Relaxed crystal structures

Mn16TeS15 (I-43m), relaxed in HSE06:
{"group": "I-43m", "cell": {"a": 11.32}, "sites": [["Te", "2a", 0, 0, 0], ["S", "6b", 0, 0.5, 0.5], ["S", "24g", 0.2538, 0.2538, -0.0004], ["Mn", "8c", 0.138, 0.138, 0.138], ["Mn", "24g", 0.3769, 0.3769, 0.1258]]}

CuMn14S14I (I-4), relaxed in HSE06:
{"group": "I-4", "cell": {"a": 8.926, "c": 16.955}, "sites": [["I", "2a", 0, 0, 0], ["Cu", "2d", 0, 0.5, 0.75], ["S", "4e", 0, 0, 0.3333], ["S", "8g", 0.4069, 0.2016, -0.0002], ["S", "8g", 0.395, 0.1929, 0.3289], ["S", "8g", 0.3979, 0.196, 0.668], ["Mn", "4f", 0, 0.5, 0.0832], ["Mn", "8g", 0.2377, 0.111, 0.0993], ["Mn", "8g", 0.1996, 0.1043, 0.415], ["Mn", "8g", 0.1967, 0.0985, 0.7517]]}

LiMn14S14I (I-4), relaxed in HSE06:
{"group": "I-4", "cell": {"a": 8.944, "c": 17.011}, "sites": [["I", "2a", 0, 0, 0], ["Li", "2d", 0, 0.5, 0.75], ["S", "4e", 0, 0, 0.3338], ["S", "8g", 0.4077, 0.2011, 0.0004], ["S", "8g", 0.3942, 0.1991, 0.3313], ["S", "8g", 0.3969, 0.195, 0.668], ["Mn", "4f", 0, 0.5, 0.083], ["Mn", "8g", 0.2355, 0.1116, 0.0984], ["Mn", "8g", 0.1986, 0.1054, 0.4156], ["Mn", "8g", 0.1967, 0.0965, 0.7517]]}

AgMn14S14I (I-4), relaxed in HSE06:
{"group": "I-4", "cell": {"a": 8.981, "c": 17.043}, "sites": [["I", "2a", 0, 0, 0], ["Ag", "2d", 0, 0.5, 0.75], ["S", "4e", 0, 0, 0.3337], ["S", "8g", 0.4097, 0.2007, 0.0011], ["S", "8g", 0.3891, 0.2096, 0.335], ["S", "8g", 0.3946, 0.1931, 0.6676], ["Mn", "4f", 0, 0.5, 0.0826], ["Mn", "8g", 0.2354, 0.113, 0.098], ["Mn", "8g", 0.1961, 0.1065, 0.4162], ["Mn", "8g", 0.1979, 0.0917, 0.7515]]}

CuMn14S14At (I-4), relaxed in HSE06:
{"group": "I-4", "cell": {"a": 8.945, "c": 16.959}, "sites": [["At", "2a", 0, 0, 0], ["Cu", "2d", 0, 0.5, 0.75], ["S", "4e", 0, 0, 0.3332], ["S", "8g", 0.4088, 0.2018, 0], ["S", "8g", 0.3938, 0.1924, 0.3284], ["S", "8g", 0.3968, 0.195, 0.6682], ["Mn", "4f", 0, 0.5, 0.0832], ["Mn", "8g", 0.2433, 0.1131, 0.1015], ["Mn", "8g", 0.1986, 0.1055, 0.415], ["Mn", "8g", 0.1964, 0.0972, 0.7522]]}

CuMn14S14At (I-4), relaxed in r2SCAN+U:
{"group": "I-4", "cell": {"a": 8.941, "c": 16.961}, "sites": [["At", "2a", 0, 0, 0], ["Cu", "2d", 0, 0.5, 0.75], ["S", "4e", 0, 0, 0.3334], ["S", "8g", 0.4083, 0.2015, -0.0001], ["S", "8g", 0.3947, 0.1897, 0.3275], ["S", "8g", 0.398, 0.1958, 0.6685], ["Mn", "4f", 0, 0.5, 0.0834], ["Mn", "8g", 0.2434, 0.1125, 0.1021], ["Mn", "8g", 0.1987, 0.105, 0.4152], ["Mn", "8g", 0.1962, 0.0989, 0.7518]]}

AgMn14S14At (C2), relaxed in HSE06:
{"group": "I2", "cell": {"a": 8.936, "b": 17.142, "c": 9.032, "beta": 90.48}, "sites": [["At", "2a", 0, 0.0003, 0], ["S", "2a", 0, 0.3324, 0], ["S", "2a", 0, 0.6668, 0], ["Ag", "2b", 0.5, 0.0836, 0], ["Mn", "2b", 0.5, 0.4151, 0], ["Mn", "2b", 0.5, 0.7521, 0], ["S", "4c", 0.1987, -0.0013, 0.4057], ["S", "4c", 0.4049, -0.0032, -0.2119], ["S", "4c", 0.1982, 0.3325, 0.3978], ["S", "4c", 0.3915, 0.6695, -0.1937], ["S", "4c", 0.2953, 0.1721, 0.1084], ["S", "4c", 0.3993, 0.33, -0.1944], ["Mn", "4c", 0.1149, 0.0994, 0.2395], ["Mn", "4c", 0.2387, -0.0979, -0.1216], ["Mn", "4c", 0.103, 0.4159, 0.1955], ["Mn", "4c", 0.1953, 0.5822, -0.1005], ["Mn", "4c", 0.0981, 0.7501, 0.198], ["Mn", "4c", 0.1977, 0.2483, -0.0945]]}
